Relaxed structures from a DFT study of a (110) superlattice of rutile TiO2 and ZrO2; 2 and 1 cation planes in turn, stress-free

They can include metastable forms, forms that only their symmetry keeps from distorting, and reference structures, such as a clean host or a free molecule. Many lattices were held, and may come from another functional. Learned potentials proposed many of the starting structures, and made any amorphous part.

A crystal, started in the rutile structure (Ti2ZrO6), loosely relaxed in PBEsol with the lattice free:
{"group": "Cm", "cell": {"a": 6.757, "b": 19.702, "c": 3.071, "beta": 90.8}, "sites": [["O", "2a", 0.0373, 0.5, 0.5017], ["O", "2a", 0.1432, 0, 0.492], ["O", "4b", 0.0369, 0.1692, 0.4801], ["O", "4b", 0.1505, 0.3312, 0.5075], ["O", "4b", 0.3354, 0.2329, 0.9969], ["O", "4b", 0.3356, 0.1074, 0.9958], ["O", "4b", 0.3398, 0.4298, 0], ["Ti", "4b", 0.3071, 0.1696, 0.4954], ["Ti", "4b", 0.3176, 0.3308, 0.0513], ["Zr", "2a", 0.3405, 0.5, 0.5013], ["Zr", "2a", 0.3405, 0, 0.9969]]}

A crystal, started in the rutile structure (Ti2ZrO6), loosely relaxed in PBEsol with the lattice free:
{"group": "P2", "cell": {"a": 6.776, "b": 3.063, "c": 10.404, "beta": 108.81}, "sites": [["O", "2e", 0.0254, 0.5079, 0.6616], ["O", "2e", 0.0674, 0.9996, 0.1406], ["O", "2e", 0.2625, 0.0011, 0.5342], ["O", "2e", 0.3046, 0.501, 0.0037], ["O", "2e", 0.3558, 0.4949, 0.3377], ["O", "2e", 0.3844, 0.0015, 0.7852], ["Ti", "2e", 0.1938, 0.9792, 0.3391], ["Ti", "2e", 0.2917, 0.5025, 0.6613], ["Zr", "1a", 0, 0.4991, 0], ["Zr", "1c", 0.5, 0.001, 0]]}

A crystal, started in the rutile structure (Ti2ZrO6), relaxed in PBEsol with the lattice free:
{"group": "P-1", "cell": {"a": 3.068, "b": 6.769, "c": 10.403, "alpha": 71.18, "beta": 89.78, "gamma": 89.36}, "sites": [["O", "2i", 0.0039, 0.8043, 0.9973], ["O", "2i", 0.0083, 0.8566, 0.6624], ["O", "2i", 0.0154, 0.5273, 0.3383], ["O", "2i", 0.4967, 0.1138, 0.7851], ["O", "2i", 0.4971, 0.2361, 0.5341], ["O", "2i", 0.4997, 0.4318, 0.1406], ["Ti", "2i", 0.0057, 0.7949, 0.3389], ["Ti", "2i", 0.458, 0.3072, 0.3389], ["Zr", "1c", 0, 0.5, 0], ["Zr", "1d", 0.5, 0, 0]]}

A crystal, started in the rutile structure (Ti2ZrO6), relaxed in r2SCAN+rVV10 with the lattice free:
{"group": "P-1", "cell": {"a": 3.078, "b": 6.747, "c": 10.398, "alpha": 71.24, "beta": 89.81, "gamma": 89.48}, "sites": [["O", "2i", 0.0032, 0.8044, 0.9971], ["O", "2i", 0.0066, 0.8582, 0.6625], ["O", "2i", 0.0124, 0.5267, 0.3385], ["O", "2i", 0.4971, 0.1141, 0.785], ["O", "2i", 0.4974, 0.2361, 0.5338], ["O", "2i", 0.4998, 0.4317, 0.1408], ["Ti", "2i", 0.0051, 0.7958, 0.3392], ["Ti", "2i", 0.4618, 0.3071, 0.3388], ["Zr", "1c", 0, 0.5, 0], ["Zr", "1d", 0.5, 0, 0]]}

A crystal, started in the rutile structure (Ti2ZrO6), relaxed in LDA with the lattice free:
{"group": "P-1", "cell": {"a": 3.047, "b": 6.68, "c": 10.317, "alpha": 71.3, "beta": 89.81, "gamma": 89.44}, "sites": [["O", "2i", 0.0035, 0.8045, 0.9965], ["O", "2i", 0.0079, 0.8605, 0.6626], ["O", "2i", 0.0117, 0.5257, 0.3389], ["O", "2i", 0.4981, 0.1143, 0.7852], ["O", "2i", 0.4986, 0.2353, 0.5341], ["O", "2i", 0.4999, 0.4321, 0.1411], ["Ti", "2i", 0.0026, 0.7983, 0.3392], ["Ti", "2i", 0.4596, 0.3078, 0.3388], ["Zr", "1c", 0, 0.5, 0], ["Zr", "1d", 0.5, 0, 0]]}
